Relaxed surfaces of NiInSn (F-43m)

Miller indices refer to the conventional cell with roughly a = 6.1 Å. A slab's termination, or an adsorbate's site, needn't be the most stable one. Unless it was free, the lattice is the bulk crystal's, which may come from another functional.

A (111) slab (3 In, 3 Ni and 3 Sn atoms), relaxed in r2SCAN with the first 5 atoms held:
9
Lattice="4.3612 0 0 -2.1806 3.7769 0 0 0 23.2423" pbc="T T F"
In 2.181 1.259 5.845
Ni 0 0 6.85
Sn 0 2.518 7.661
In 0 0 9.481
Ni 0 2.518 10.371
Sn 2.181 1.259 11.302
In 0 2.518 13.104
Ni 2.181 1.259 13.938
Sn 0 0 14.846

A (111) slab with CO2H added as an adsorbate (1 C, 1 H, 9 In, 9 Ni, 2 O and 9 Sn atoms), relaxed in r2SCAN with the first 15 atoms held:
31
Lattice="0 7.5539 0 -6.5418 3.7769 0 0 0 23.2423" pbc="T T F"
Sn 0 0 5.925
Sn -2.181 3.777 5.925
Sn -4.361 7.554 5.925
Ni -2.181 1.259 6.834
Ni -4.361 5.036 6.834
Ni 0 5.036 6.834
In -4.361 2.518 7.662
In 0 2.518 7.662
In -2.181 6.295 7.662
Sn -2.181 1.259 9.481
Sn -4.361 5.036 9.481
Sn 0 5.036 9.481
Ni -4.361 2.518 10.371
Ni 0 2.518 10.371
Ni -2.181 6.295 10.371
In -0.008 0.004 11.293
In -2.177 3.78 11.265
In -4.362 7.549 11.265
Sn -4.418 2.551 13.041
Sn -6.54 6.231 13.057
Sn -2.124 6.326 13.057
Ni -2.184 3.776 13.89
Ni -4.362 7.557 13.89
Ni -6.496 3.75 14.186
In -2.325 1.342 14.809
In -4.24 5.103 14.854
In -6.539 8.675 14.853
C -0.173 7.653 16.062
O -1.158 0.67 16.605
O -5.825 10.911 16.953
H -6.167 11.11 17.843

A (111) slab with CO2H added as an adsorbate (1 C, 1 H, 9 In, 9 Ni, 2 O and 9 Sn atoms), relaxed in r2SCAN with the first 15 atoms held:
31
Lattice="0 7.5539 0 -6.5418 3.7769 0 0 0 23.2423" pbc="T T F"
In -2.181 1.259 5.845
In -4.361 5.036 5.845
In 0 5.036 5.845
Ni 0 0 6.85
Ni -2.181 3.777 6.85
Ni -4.361 7.554 6.85
Sn -4.361 2.518 7.661
Sn 0 2.518 7.661
Sn -2.181 6.295 7.661
In 0 0 9.481
In -2.181 3.777 9.481
In -4.361 7.554 9.481
Ni -4.361 2.518 10.371
Ni 0 2.518 10.371
Ni -2.181 6.295 10.371
Sn -2.199 8.802 11.244
Sn -4.359 5.042 11.269
Sn -6.535 8.812 11.27
In -0.124 2.446 13.035
In -4.273 2.513 13.057
In -2.141 6.376 13.057
Ni -4.363 5.044 13.91
Ni -6.536 8.807 13.91
Ni -2.153 1.276 14.284
Sn -4.48 7.485 14.686
Sn -6.41 3.711 14.843
Sn -2.172 3.925 14.841
C -2.451 8.661 16.127
O -3.468 8.069 16.596
O -1.618 1.598 17.064
H -2.003 1.381 17.932

A (111) slab with CO2H added as an adsorbate (1 C, 1 H, 9 In, 9 Ni, 2 O and 9 Sn atoms), relaxed in r2SCAN with the first 15 atoms held:
31
Lattice="0 7.5539 0 -6.5418 3.7769 0 0 0 23.2423" pbc="T T F"
Sn 0 0 5.925
Sn -2.181 3.777 5.925
Sn -4.361 7.554 5.925
Ni -2.181 1.259 6.834
Ni -4.361 5.036 6.834
Ni 0 5.036 6.834
In -4.361 2.518 7.662
In 0 2.518 7.662
In -2.181 6.295 7.662
Sn -2.181 1.259 9.481
Sn -4.361 5.036 9.481
Sn 0 5.036 9.481
Ni -4.361 2.518 10.371
Ni 0 2.518 10.371
Ni -2.181 6.295 10.371
In -6.536 3.781 11.289
In -2.172 3.799 11.291
In -4.365 7.529 11.279
Sn -4.406 10.079 12.99
Sn -0.013 2.455 13.056
Sn -2.095 6.35 13.117
Ni -2.134 3.761 13.925
Ni -4.312 7.542 13.901
Ni -6.474 3.757 14.01
In -4.239 5.049 14.747
In -6.484 8.638 14.897
In -2.526 1.463 15.124
O -0.389 0.242 15.976
O -5.006 4.819 16.828
C -6.194 4.439 16.919
H -0.111 0.688 17.918

A (111) slab with CO2H added as an adsorbate (1 C, 1 H, 9 In, 9 Ni, 2 O and 9 Sn atoms), relaxed in r2SCAN with the first 15 atoms held:
31
Lattice="0 7.5539 0 -6.5418 3.7769 0 0 0 23.2423" pbc="T T F"
Sn 0 0 5.925
Sn -2.181 3.777 5.925
Sn -4.361 7.554 5.925
Ni -2.181 1.259 6.834
Ni -4.361 5.036 6.834
Ni 0 5.036 6.834
In -4.361 2.518 7.662
In 0 2.518 7.662
In -2.181 6.295 7.662
Sn -2.181 1.259 9.481
Sn -4.361 5.036 9.481
Sn 0 5.036 9.481
Ni -4.361 2.518 10.371
Ni 0 2.518 10.371
Ni -2.181 6.295 10.371
In -4.357 7.551 11.141
In -6.538 3.791 11.228
In -2.191 3.766 11.228
Sn -2.16 6.283 13.035
Sn -0.007 2.546 13.115
Sn -4.389 10.064 13.115
Ni -4.382 7.566 13.688
Ni -2.198 3.742 13.867
Ni -6.52 3.809 13.867
In -4.305 5.105 14.762
In -2.213 8.73 14.762
In -0.058 5.07 14.916
O -3.938 5.994 16.771
O -2.798 7.967 16.771
C -3.392 6.994 17.3
H -3.442 7.023 18.402

A (111) slab (9 In, 9 Ni and 9 Sn atoms), relaxed in r2SCAN with the first 15 atoms held:
27
Lattice="0 7.5539 0 -6.5418 3.7769 0 0 0 23.2423" pbc="T T F"
Sn 0 0 5.925
Sn -2.181 3.777 5.925
Sn -4.361 7.554 5.925
Ni -2.181 1.259 6.834
Ni -4.361 5.036 6.834
Ni 0 5.036 6.834
In -4.361 2.518 7.662
In 0 2.518 7.662
In -2.181 6.295 7.662
Sn -2.181 1.259 9.481
Sn -4.361 5.036 9.481
Sn 0 5.036 9.481
Ni -4.361 2.518 10.371
Ni 0 2.518 10.371
Ni -2.181 6.295 10.371
In 0.001 0 11.284
In -2.18 3.778 11.284
In -4.361 7.553 11.284
Sn -4.36 2.517 13.086
Sn 0 2.517 13.084
Sn -2.18 6.295 13.084
Ni -6.539 3.776 13.904
Ni -2.18 3.776 13.905
Ni -4.361 7.554 13.905
In -2.178 1.258 14.918
In -4.359 5.036 14.916
In -6.541 8.811 14.916
